Relaxed structures from a DFT study of interstitial C at the coincidence interface of RuAl(110) with Ti(0001)

They can include metastable forms and reference structures, such as a clean host or a free molecule. Learned potentials proposed many of the starting structures, and made any amorphous part.

A slab (Al60CRu60Ti72, net moment 17.3 μB), relaxed in r2SCAN with the first 38 atoms held:
193
Lattice="8.9482 4.2182 0 -2.9827 12.6547 0 0 0 32.91" pbc="T T F"
Ti -0.05 1.439 13.501
Ti 7.728 8.187 13.545
Ti 4.975 8.47 13.54
Ti 6.72 10.925 13.5
Ti 3.974 11.203 13.536
Ti 5.659 13.474 13.548
Ti 2.778 13.701 13.467
Ti -0.127 13.909 13.457
Ti 6.041 5.853 13.583
Ti 3.259 6.085 13.623
Ti 0.498 6.358 13.594
Ti 2.273 8.807 13.621
Ti -0.477 9.043 13.622
Ti 1.592 3.727 13.684
Ti 1.17 11.446 13.688
Ti -1.696 11.624 13.747
Ti 4.458 3.516 13.753
Ti 4.365 16.001 13.763
Ru 5.856 7.551 15.637
Ru 5.816 11.782 15.647
Ru -0.094 3.385 15.675
Ru -0.136 7.584 15.672
Ru 2.866 7.565 15.673
Ru 2.815 11.728 15.696
Ru 5.859 3.344 15.783
Ru 2.894 3.369 15.753
Ru -0.166 11.747 15.761
Ru 5.826 15.987 15.783
Al 1.38 1.241 15.922
Al 1.354 13.876 15.913
Al 4.407 5.44 16.011
Al 7.379 5.45 15.969
Al 1.424 5.458 16.01
Al -1.681 9.682 16.003
Al 1.304 9.677 16.021
Al 4.324 9.673 15.977
Al 7.343 9.678 15.965
Al 4.301 13.88 15.953
Ti -0.516 7.265 6.155
Ti 3.793 9.648 6.197
C 3.99 11.694 6.177
Ti 7.656 6.588 6.448
Ti 5.961 11.784 6.366
Ti 1.511 2.254 6.547
Ti 4.824 6.942 6.541
Ti 0.828 9.734 6.516
Ti 2.071 12.098 6.534
Ti -0.525 12.293 6.492
Ti 4.163 13.843 6.534
Ti 4.371 2.085 6.594
Ti 5.962 4.252 6.59
Ti 3.189 4.612 6.559
Ti 0.4 4.768 6.609
Ti 2.036 7.2 6.638
Ti 6.614 9.191 6.6
Ti 5.764 16.576 6.56
Ti -1.877 9.953 6.659
Ti 3.998 11.251 8.43
Ti 0.055 1.41 8.719
Ti 6.216 5.949 8.734
Ti 5.025 8.594 8.73
Ti -0.507 8.819 8.724
Ti 2.352 8.946 8.677
Ti -0.072 13.849 8.724
Ti 1.773 3.807 8.828
Ti 3.398 6.209 8.819
Ti 0.572 6.357 8.841
Ti 7.902 8.152 8.801
Ti 6.845 10.834 8.791
Ti 2.702 13.704 8.838
Ti 4.331 15.925 8.752
Ti 4.512 3.651 8.892
Ti 0.927 11.263 8.881
Ti -1.76 11.543 8.913
Ti 5.587 13.46 8.877
Ti 3.686 9.552 11.147
Ti 5.309 11.82 11.133
Ti 1.464 2.191 11.216
Ti 7.591 6.611 11.228
Ti 4.805 6.887 11.23
Ti -0.801 7.389 11.232
Ti 2.514 12.032 11.19
Ti 4.213 14.413 11.243
Ti 1.327 14.642 11.235
Ti 5.978 4.259 11.324
Ti 3.142 4.546 11.335
Ti 0.349 4.781 11.304
Ti 2.022 7.177 11.268
Ti 6.494 9.249 11.251
Ti 0.871 9.719 11.285
Ti -1.87 9.932 11.284
Ti -0.303 12.281 11.283
Ti 5.807 16.664 11.305
Al 7.342 7.563 17.947
Ru -0.113 1.238 17.973
Al 1.373 3.342 17.967
Al 4.356 3.336 17.99
Ru -0.125 5.448 17.988
Ru 2.874 5.449 18.011
Ru 5.861 5.454 17.998
Al -1.633 7.554 17.955
Al 1.362 7.557 17.96
Al 4.356 7.56 17.951
Ru -0.149 9.662 18.012
Ru 2.851 9.664 18
Ru 5.838 9.665 17.98
Al -1.627 11.775 17.993
Al 1.355 11.771 17.972
Al 4.332 11.769 17.951
Ru -0.127 13.884 17.956
Ru 2.841 13.874 17.966
Ru 5.813 13.875 17.991
Al 4.347 15.992 17.998
Al 1.37 1.228 20.094
Ru -0.124 3.338 20.08
Ru 2.856 3.337 20.089
Ru 5.839 3.335 20.093
Al 1.364 5.449 20.11
Al 4.358 5.448 20.115
Al 7.341 5.448 20.106
Ru -0.132 7.554 20.077
Ru 2.858 7.555 20.077
Ru 5.844 7.558 20.074
Al -1.633 9.661 20.114
Al 1.36 9.661 20.114
Al 4.348 9.662 20.108
Al 7.329 9.666 20.105
Ru -0.129 11.772 20.09
Ru 2.851 11.771 20.084
Ru 5.83 11.771 20.078
Al 1.359 13.881 20.093
Al 4.334 13.88 20.103
Ru 5.837 15.991 20.093
Ru -0.124 1.229 22.212
Al 1.363 3.338 22.193
Al 4.346 3.338 22.197
Ru -0.128 5.447 22.215
Ru 2.856 5.448 22.216
Ru 5.842 5.448 22.215
Al -1.623 7.555 22.188
Al 1.363 7.555 22.187
Al 4.35 7.556 22.188
Al 7.331 7.556 22.19
Ru -0.13 9.663 22.217
Ru 2.855 9.663 22.216
Ru 5.838 9.665 22.215
Al -1.62 11.773 22.197
Al 1.364 11.772 22.195
Al 4.345 11.773 22.192
Ru -0.128 13.883 22.21
Ru 2.851 13.882 22.212
Ru 5.833 13.881 22.215
Al 4.346 15.992 22.199
Al 1.364 1.229 24.311
Ru -0.127 3.339 24.296
Ru 2.855 3.338 24.297
Ru 5.837 3.338 24.299
Al 1.364 5.447 24.315
Al 4.348 5.447 24.314
Al 7.331 5.447 24.313
Ru -0.129 7.555 24.293
Ru 2.856 7.555 24.293
Ru 5.839 7.556 24.295
Al -1.622 9.663 24.314
Al 1.362 9.663 24.315
Al 4.347 9.664 24.315
Al 7.329 9.665 24.315
Ru -0.129 11.773 24.298
Ru 2.853 11.772 24.297
Ru 5.836 11.772 24.295
Al 1.363 13.883 24.311
Al 4.344 13.882 24.313
Ru 5.837 15.992 24.299
Ru -0.126 1.228 26.408
Al 1.364 3.338 26.384
Al 4.346 3.337 26.385
Ru -0.128 5.447 26.409
Ru 2.856 5.447 26.409
Ru 5.839 5.447 26.409
Al -1.62 7.555 26.381
Al 1.363 7.555 26.379
Al 4.347 7.555 26.38
Al 7.33 7.556 26.382
Ru -0.129 9.663 26.409
Ru 2.855 9.663 26.409
Ru 5.838 9.664 26.41
Al -1.62 11.772 26.386
Al 1.363 11.772 26.384
Al 4.345 11.772 26.383
Ru -0.128 13.882 26.406
Ru 2.853 13.881 26.407
Ru 5.835 13.881 26.409
Al 4.346 15.991 26.386

A slab (Al60CRu60Ti72, net moment 20.1 μB), relaxed in r2SCAN with the first 38 atoms held:
193
Lattice="8.9482 4.2182 0 -2.9827 12.6547 0 0 0 32.91" pbc="T T F"
Ti -0.05 1.439 13.501
Ti 7.728 8.187 13.545
Ti 4.975 8.47 13.54
Ti 6.72 10.925 13.5
Ti 3.974 11.203 13.536
Ti 5.659 13.474 13.548
Ti 2.778 13.701 13.467
Ti -0.127 13.909 13.457
Ti 6.041 5.853 13.583
Ti 3.259 6.085 13.623
Ti 0.498 6.358 13.594
Ti 2.273 8.807 13.621
Ti -0.477 9.043 13.622
Ti 1.592 3.727 13.684
Ti 1.17 11.446 13.688
Ti -1.696 11.624 13.747
Ti 4.458 3.516 13.753
Ti 4.365 16.001 13.763
Ru 5.856 7.551 15.637
Ru 5.816 11.782 15.647
Ru -0.094 3.385 15.675
Ru -0.136 7.584 15.672
Ru 2.866 7.565 15.673
Ru 2.815 11.728 15.696
Ru 5.859 3.344 15.783
Ru 2.894 3.369 15.753
Ru -0.166 11.747 15.761
Ru 5.826 15.987 15.783
Al 1.38 1.241 15.922
Al 1.354 13.876 15.913
Al 4.407 5.44 16.011
Al 7.379 5.45 15.969
Al 1.424 5.458 16.01
Al -1.681 9.682 16.003
Al 1.304 9.677 16.021
Al 4.324 9.673 15.977
Al 7.343 9.678 15.965
Al 4.301 13.88 15.953
Ti 1.516 2.21 6.513
Ti 0.366 4.776 6.55
Ti 7.645 6.648 6.511
Ti 4.83 6.877 6.528
Ti 2.023 7.123 6.534
Ti -0.786 7.364 6.514
Ti 6.494 9.22 6.526
Ti 3.682 9.452 6.523
Ti 0.881 9.699 6.536
Ti -1.929 9.939 6.521
Ti 5.338 11.816 6.498
Ti 2.51 12.049 6.509
Ti -0.306 12.275 6.539
Ti 4.189 14.397 6.514
Ti 1.356 14.636 6.52
Ti 5.999 4.292 6.555
Ti 3.183 4.539 6.56
Ti 5.83 16.713 6.556
Ti 6.709 10.841 8.741
Ti 3.889 11.075 8.738
Ti 5.565 13.431 8.744
Ti 2.746 13.661 8.738
Ti 0.078 1.469 8.752
Ti 4.552 3.583 8.814
Ti 1.739 3.802 8.801
Ti 6.204 5.916 8.765
Ti 3.381 6.153 8.786
Ti 0.572 6.388 8.777
Ti 7.868 8.249 8.778
Ti 5.053 8.489 8.78
Ti 2.239 8.727 8.795
Ti -0.572 8.968 8.777
Ti 1.074 11.311 8.78
Ti -1.745 11.537 8.806
Ti -0.085 13.893 8.75
Ti 4.38 15.997 8.816
Ti 1.462 2.198 11.225
Ti 7.579 6.621 11.223
Ti 4.794 6.869 11.241
Ti -0.787 7.391 11.222
Ti 6.479 9.263 11.239
Ti 3.679 9.511 11.231
Ti 5.327 11.848 11.189
Ti 2.502 12.053 11.225
Ti 4.213 14.398 11.23
Ti 1.352 14.633 11.217
Ti 5.975 4.26 11.319
Ti 3.152 4.506 11.322
Ti 0.348 4.777 11.286
Ti 2.005 7.139 11.265
Ti 0.889 9.742 11.262
Ti -1.913 9.947 11.252
Ti -0.303 12.253 11.272
Ti 5.828 16.685 11.3
Al 7.342 7.563 17.949
Ru -0.111 1.239 17.971
Al 1.373 3.343 17.968
Al 4.354 3.337 17.991
Ru -0.125 5.448 17.988
Ru 2.873 5.449 18.009
Ru 5.862 5.454 17.998
Al -1.632 7.554 17.954
Al 1.362 7.557 17.962
Al 4.356 7.56 17.954
Ru -0.149 9.662 18.013
Ru 2.85 9.664 17.999
Ru 5.838 9.665 17.98
Al -1.627 11.775 17.994
Al 1.355 11.772 17.972
Al 4.333 11.77 17.951
Ru -0.127 13.884 17.956
Ru 2.84 13.874 17.966
Ru 5.813 13.876 17.992
Al 4.346 15.992 17.999
Al 1.37 1.228 20.096
Ru -0.122 3.339 20.083
Ru 2.856 3.336 20.091
Ru 5.836 3.335 20.095
Al 1.364 5.449 20.108
Al 4.356 5.45 20.112
Al 7.348 5.449 20.101
Ru -0.132 7.556 20.08
Ru 2.856 7.556 20.08
Ru 5.844 7.558 20.079
Al -1.63 9.663 20.116
Al 1.36 9.662 20.117
Al 4.341 9.662 20.102
Al 7.331 9.665 20.102
Ru -0.129 11.773 20.091
Ru 2.851 11.771 20.084
Ru 5.832 11.772 20.079
Al 1.356 13.881 20.093
Al 4.334 13.881 20.103
Ru 5.837 15.992 20.093
Ru -0.123 1.23 22.215
Al 1.363 3.339 22.207
Al 4.339 3.339 22.205
Ru -0.125 5.449 22.208
Ru 2.853 5.448 22.209
Ru 5.853 5.449 22.199
Al -1.615 7.555 22.196
Al 1.363 7.556 22.202
Al 4.342 7.553 22.197
Al 7.338 7.56 22.199
Ru -0.129 9.663 22.221
Ru 2.854 9.664 22.22
Ru 5.826 9.665 22.199
Al -1.619 11.773 22.194
Al 1.363 11.773 22.192
Al 4.343 11.775 22.189
Ru -0.13 13.883 22.214
Ru 2.849 13.884 22.21
Ru 5.835 13.88 22.214
Al 4.347 15.99 22.196
Al 1.36 1.229 24.325
Ru 5.841 3.335 24.294
Ru -0.122 3.353 24.328
Ru 2.85 3.35 24.329
Al 1.364 5.448 24.299
Al 4.383 5.447 24.259
Al 7.332 5.453 24.317
Ru -0.124 7.544 24.325
Ru 2.851 7.542 24.324
Ru 5.839 7.557 24.294
Al -1.618 9.659 24.315
Al 1.366 9.664 24.329
Al 4.346 9.66 24.32
Al 7.294 9.666 24.26
Ru -0.129 11.774 24.293
Ru 2.854 11.775 24.288
Ru 5.833 11.777 24.29
Al 1.359 13.889 24.312
Al 4.343 13.883 24.308
Ru 5.837 15.99 24.29
Ru -0.15 1.209 26.415
Al 1.361 3.274 26.421
Al 4.358 3.307 26.402
Ru 5.811 5.438 26.401
Al 7.309 7.531 26.402
Al -1.633 7.588 26.398
Al 1.365 7.619 26.416
Al 4.368 7.581 26.4
Ru -0.141 9.688 26.413
Ru 2.878 9.683 26.416
Ru 5.865 9.673 26.402
Al -1.632 11.784 26.385
Al 1.375 11.761 26.383
Al 4.364 11.782 26.383
Ru -0.116 13.859 26.411
Ru 2.855 13.869 26.401
Ru 5.833 13.896 26.402
Al 4.327 15.983 26.387
Ru -0.13 5.448 26.461
Ru 2.857 5.448 26.462
C 1.364 5.445 27.534

A slab (Al60CRu60Ti72, net moment 20.2 μB), relaxed in r2SCAN with the first 38 atoms held:
193
Lattice="8.9482 4.2182 0 -2.9827 12.6547 0 0 0 32.91" pbc="T T F"
Ti -0.05 1.439 13.501
Ti 7.728 8.187 13.545
Ti 4.975 8.47 13.54
Ti 6.72 10.925 13.5
Ti 3.974 11.203 13.536
Ti 5.659 13.474 13.548
Ti 2.778 13.701 13.467
Ti -0.127 13.909 13.457
Ti 6.041 5.853 13.583
Ti 3.259 6.085 13.623
Ti 0.498 6.358 13.594
Ti 2.273 8.807 13.621
Ti -0.477 9.043 13.622
Ti 1.592 3.727 13.684
Ti 1.17 11.446 13.688
Ti -1.696 11.624 13.747
Ti 4.458 3.516 13.753
Ti 4.365 16.001 13.763
Ru 5.856 7.551 15.637
Ru 5.816 11.782 15.647
Ru -0.094 3.385 15.675
Ru -0.136 7.584 15.672
Ru 2.866 7.565 15.673
Ru 2.815 11.728 15.696
Ru 5.859 3.344 15.783
Ru 2.894 3.369 15.753
Ru -0.166 11.747 15.761
Ru 5.826 15.987 15.783
Al 1.38 1.241 15.922
Al 1.354 13.876 15.913
Al 4.407 5.44 16.011
Al 7.379 5.45 15.969
Al 1.424 5.458 16.01
Al -1.681 9.682 16.003
Al 1.304 9.677 16.021
Al 4.324 9.673 15.977
Al 7.343 9.678 15.965
Al 4.301 13.88 15.953
C 1.023 6.056 6.189
Ti -0.635 7.255 6.193
Ti 0.083 4.344 6.458
Ti 7.465 6.496 6.545
Ti 2.32 7.514 6.48
Ti 6.449 9.175 6.53
Ti 3.717 9.677 6.504
Ti 0.891 9.771 6.528
Ti -1.889 9.889 6.522
Ti 5.418 11.863 6.498
Ti -0.311 12.288 6.517
Ti 4.173 14.399 6.515
Ti 1.286 14.651 6.536
Ti 1.585 2.156 6.556
Ti 5.915 4.26 6.582
Ti 2.767 4.804 6.58
Ti 4.839 6.762 6.617
Ti 2.511 12.123 6.577
Ti 5.828 16.643 6.576
Ti 0.667 6.28 8.458
Ti 6.826 10.835 8.639
Ti 0.059 1.476 8.717
Ti 4.438 3.609 8.748
Ti 4.972 8.505 8.746
Ti -0.516 8.827 8.67
Ti 3.963 11.142 8.773
Ti 1.057 11.322 8.804
Ti -1.711 11.501 8.795
Ti 5.576 13.461 8.754
Ti 2.733 13.736 8.768
Ti -0.097 13.838 8.811
Ti 4.355 16.008 8.827
Ti 1.693 3.748 8.882
Ti 6.168 5.87 8.895
Ti 3.369 6.161 8.91
Ti 7.76 8.178 8.866
Ti 2.266 8.849 8.888
Ti -0.759 7.354 11.136
Ti 1.444 2.191 11.242
Ti 0.351 4.803 11.234
Ti 7.593 6.592 11.24
Ti 1.971 7.138 11.221
Ti 6.444 9.265 11.241
Ti 3.675 9.519 11.243
Ti -1.899 9.924 11.241
Ti 5.359 11.856 11.191
Ti 2.5 12.057 11.221
Ti 4.232 14.381 11.236
Ti 1.343 14.647 11.221
Ti 5.946 4.24 11.327
Ti 3.158 4.503 11.332
Ti 4.797 6.906 11.257
Ti 0.87 9.764 11.284
Ti -0.301 12.255 11.291
Ti 5.826 16.68 11.286
Al 7.342 7.563 17.947
Ru -0.113 1.239 17.972
Al 1.373 3.343 17.967
Al 4.356 3.336 17.99
Ru -0.125 5.449 17.988
Ru 2.873 5.45 18.011
Ru 5.862 5.454 17.998
Al -1.634 7.554 17.954
Al 1.363 7.557 17.962
Al 4.356 7.561 17.951
Ru -0.148 9.662 18.012
Ru 2.851 9.664 18
Ru 5.838 9.665 17.98
Al -1.627 11.776 17.993
Al 1.355 11.771 17.972
Al 4.332 11.769 17.951
Ru -0.127 13.884 17.956
Ru 2.841 13.874 17.966
Ru 5.813 13.875 17.992
Al 4.347 15.992 17.998
Al 1.37 1.229 20.094
Ru -0.124 3.339 20.08
Ru 2.856 3.337 20.089
Ru 5.838 3.336 20.093
Al 1.364 5.449 20.11
Al 4.358 5.449 20.115
Al 7.341 5.448 20.106
Ru -0.133 7.554 20.078
Ru 2.858 7.556 20.078
Ru 5.845 7.558 20.075
Al -1.633 9.661 20.114
Al 1.36 9.661 20.114
Al 4.348 9.662 20.108
Al 7.329 9.666 20.105
Ru -0.129 11.772 20.09
Ru 2.851 11.771 20.084
Ru 5.83 11.771 20.078
Al 1.359 13.882 20.092
Al 4.334 13.881 20.103
Ru 5.837 15.992 20.093
Ru -0.124 1.23 22.212
Al 1.363 3.338 22.193
Al 4.346 3.338 22.197
Ru -0.128 5.448 22.215
Ru 2.856 5.448 22.216
Ru 5.842 5.449 22.215
Al -1.623 7.556 22.189
Al 1.363 7.556 22.188
Al 4.35 7.556 22.188
Al 7.331 7.556 22.19
Ru -0.13 9.663 22.217
Ru 2.855 9.663 22.217
Ru 5.838 9.665 22.215
Al -1.62 11.773 22.197
Al 1.363 11.773 22.195
Al 4.345 11.773 22.192
Ru -0.128 13.883 22.21
Ru 2.851 13.882 22.212
Ru 5.833 13.882 22.215
Al 4.346 15.992 22.198
Al 1.364 1.229 24.311
Ru -0.127 3.339 24.297
Ru 2.855 3.339 24.297
Ru 5.837 3.338 24.299
Al 1.364 5.448 24.315
Al 4.348 5.448 24.314
Al 7.331 5.448 24.313
Ru -0.129 7.555 24.293
Ru 2.855 7.556 24.293
Ru 5.839 7.557 24.295
Al -1.622 9.664 24.314
Al 1.362 9.664 24.315
Al 4.347 9.664 24.315
Al 7.329 9.665 24.315
Ru -0.129 11.774 24.298
Ru 2.853 11.773 24.297
Ru 5.836 11.773 24.296
Al 1.363 13.883 24.311
Al 4.344 13.883 24.313
Ru 5.837 15.992 24.299
Ru -0.126 1.229 26.408
Al 1.364 3.338 26.384
Al 4.346 3.338 26.385
Ru -0.128 5.447 26.409
Ru 2.856 5.447 26.409
Ru 5.839 5.447 26.409
Al -1.62 7.555 26.381
Al 1.363 7.556 26.379
Al 4.347 7.556 26.38
Al 7.33 7.556 26.383
Ru -0.129 9.663 26.409
Ru 2.855 9.663 26.409
Ru 5.838 9.664 26.41
Al -1.62 11.773 26.386
Al 1.363 11.772 26.384
Al 4.345 11.773 26.383
Ru -0.128 13.883 26.406
Ru 2.853 13.881 26.407
Ru 5.835 13.882 26.409
Al 4.346 15.992 26.386

A slab (Al60CRu60Ti72, net moment 22.4 μB), relaxed in r2SCAN with the first 38 atoms held:
193
Lattice="8.9482 4.2182 0 -2.9827 12.6547 0 0 0 32.91" pbc="T T F"
Ti -0.05 1.439 13.501
Ti 7.728 8.187 13.545
Ti 4.975 8.47 13.54
Ti 6.72 10.925 13.5
Ti 3.974 11.203 13.536
Ti 5.659 13.474 13.548
Ti 2.778 13.701 13.467
Ti -0.127 13.909 13.457
Ti 6.041 5.853 13.583
Ti 3.259 6.085 13.623
Ti 0.498 6.358 13.594
Ti 2.273 8.807 13.621
Ti -0.477 9.043 13.622
Ti 1.592 3.727 13.684
Ti 1.17 11.446 13.688
Ti -1.696 11.624 13.747
Ti 4.458 3.516 13.753
Ti 4.365 16.001 13.763
Ru 5.856 7.551 15.637
Ru 5.816 11.782 15.647
Ru -0.094 3.385 15.675
Ru -0.136 7.584 15.672
Ru 2.866 7.565 15.673
Ru 2.815 11.728 15.696
Ru 5.859 3.344 15.783
Ru 2.894 3.369 15.753
Ru -0.166 11.747 15.761
Ru 5.826 15.987 15.783
Al 1.38 1.241 15.922
Al 1.354 13.876 15.913
Al 4.407 5.44 16.011
Al 7.379 5.45 15.969
Al 1.424 5.458 16.01
Al -1.681 9.682 16.003
Al 1.304 9.677 16.021
Al 4.324 9.673 15.977
Al 7.343 9.678 15.965
Al 4.301 13.88 15.953
Ti 0.881 9.709 6.285
Ti -1.928 9.948 6.338
Ti -0.307 12.293 6.398
Ti 1.513 2.225 6.516
Ti 0.36 4.767 6.543
Ti 7.626 6.657 6.502
Ti 4.818 6.886 6.507
Ti -0.792 7.312 6.467
Ti 6.479 9.222 6.534
Ti 5.369 11.827 6.495
Ti 2.563 12.082 6.464
Ti 4.207 14.414 6.527
Ti 1.364 14.645 6.517
Ti 5.791 16.745 6.51
Ti 5.984 4.304 6.557
Ti 3.17 4.552 6.554
Ti 1.994 7.147 6.562
Ti 3.658 9.474 6.55
C -0.423 10.598 7.572
Ti 0.066 1.477 8.743
Ti 3.91 11.099 8.741
Ti 2.746 13.679 8.74
Ti 4.543 3.591 8.812
Ti 1.734 3.809 8.805
Ti 6.195 5.927 8.764
Ti 3.383 6.163 8.777
Ti 0.565 6.366 8.79
Ti 7.865 8.249 8.78
Ti 5.044 8.485 8.778
Ti 2.246 8.726 8.841
Ti -0.563 8.943 8.798
Ti 6.706 10.836 8.753
Ti 1.098 11.315 8.784
Ti -1.761 11.554 8.838
Ti 5.55 13.425 8.763
Ti -0.081 13.921 8.753
Ti 4.371 16.017 8.82
Ti 1.46 2.192 11.223
Ti 7.574 6.617 11.223
Ti 4.789 6.872 11.24
Ti -0.781 7.381 11.22
Ti 6.477 9.257 11.243
Ti 3.682 9.516 11.236
Ti 0.885 9.742 11.225
Ti -1.922 9.933 11.224
Ti 5.331 11.852 11.194
Ti 2.513 12.054 11.218
Ti 4.219 14.403 11.233
Ti 1.35 14.635 11.215
Ti 5.971 4.262 11.322
Ti 3.151 4.507 11.319
Ti 0.345 4.771 11.291
Ti 2.002 7.134 11.27
Ti -0.291 12.267 11.25
Ti 5.824 16.691 11.294
Al 7.342 7.562 17.947
Ru -0.113 1.238 17.973
Al 1.373 3.342 17.967
Al 4.356 3.336 17.99
Ru -0.125 5.446 17.989
Ru 2.873 5.448 18.011
Ru 5.862 5.453 17.998
Al -1.633 7.553 17.954
Al 1.362 7.556 17.96
Al 4.356 7.56 17.951
Ru -0.149 9.661 18.012
Ru 2.851 9.663 18
Ru 5.839 9.664 17.98
Al -1.627 11.775 17.993
Al 1.355 11.77 17.971
Al 4.332 11.768 17.95
Ru -0.127 13.883 17.956
Ru 2.841 13.873 17.966
Ru 5.813 13.875 17.991
Al 4.347 15.991 17.998
Al 1.37 1.227 20.094
Ru -0.124 3.337 20.08
Ru 2.856 3.336 20.089
Ru 5.838 3.334 20.093
Al 1.364 5.447 20.11
Al 4.358 5.447 20.115
Al 7.341 5.447 20.106
Ru -0.132 7.552 20.077
Ru 2.858 7.554 20.077
Ru 5.844 7.556 20.074
Al -1.633 9.66 20.114
Al 1.36 9.659 20.114
Al 4.348 9.661 20.108
Al 7.329 9.664 20.105
Ru -0.129 11.77 20.09
Ru 2.851 11.77 20.084
Ru 5.83 11.769 20.077
Al 1.359 13.88 20.092
Al 4.334 13.879 20.103
Ru 5.837 15.99 20.093
Ru -0.124 1.227 22.212
Al 1.363 3.336 22.193
Al 4.346 3.336 22.197
Ru -0.128 5.445 22.215
Ru 2.856 5.446 22.216
Ru 5.842 5.446 22.215
Al -1.623 7.554 22.188
Al 1.363 7.554 22.187
Al 4.35 7.554 22.188
Al 7.331 7.554 22.19
Ru -0.13 9.661 22.217
Ru 2.855 9.661 22.216
Ru 5.838 9.663 22.215
Al -1.62 11.771 22.197
Al 1.364 11.77 22.195
Al 4.345 11.771 22.192
Ru -0.128 13.881 22.21
Ru 2.851 13.88 22.212
Ru 5.833 13.879 22.215
Al 4.346 15.99 22.198
Al 1.364 1.226 24.311
Ru -0.127 3.337 24.297
Ru 2.855 3.336 24.297
Ru 5.838 3.336 24.299
Al 1.364 5.445 24.315
Al 4.348 5.445 24.314
Al 7.331 5.445 24.313
Ru -0.129 7.553 24.293
Ru 2.856 7.553 24.293
Ru 5.839 7.554 24.295
Al -1.622 9.661 24.314
Al 1.362 9.661 24.315
Al 4.347 9.662 24.315
Al 7.329 9.663 24.315
Ru -0.129 11.771 24.298
Ru 2.853 11.77 24.297
Ru 5.836 11.77 24.295
Al 1.363 13.881 24.311
Al 4.344 13.88 24.313
Ru 5.837 15.99 24.299
Ru -0.126 1.226 26.408
Al 1.364 3.335 26.384
Al 4.346 3.335 26.385
Ru -0.128 5.444 26.409
Ru 2.856 5.444 26.409
Ru 5.839 5.444 26.409
Al -1.62 7.553 26.381
Al 1.363 7.553 26.379
Al 4.347 7.553 26.38
Al 7.33 7.553 26.382
Ru -0.129 9.661 26.409
Ru 2.855 9.66 26.409
Ru 5.838 9.661 26.409
Al -1.619 11.77 26.386
Al 1.363 11.769 26.384
Al 4.345 11.77 26.383
Ru -0.128 13.88 26.406
Ru 2.853 13.879 26.407
Ru 5.835 13.879 26.409
Al 4.346 15.989 26.386
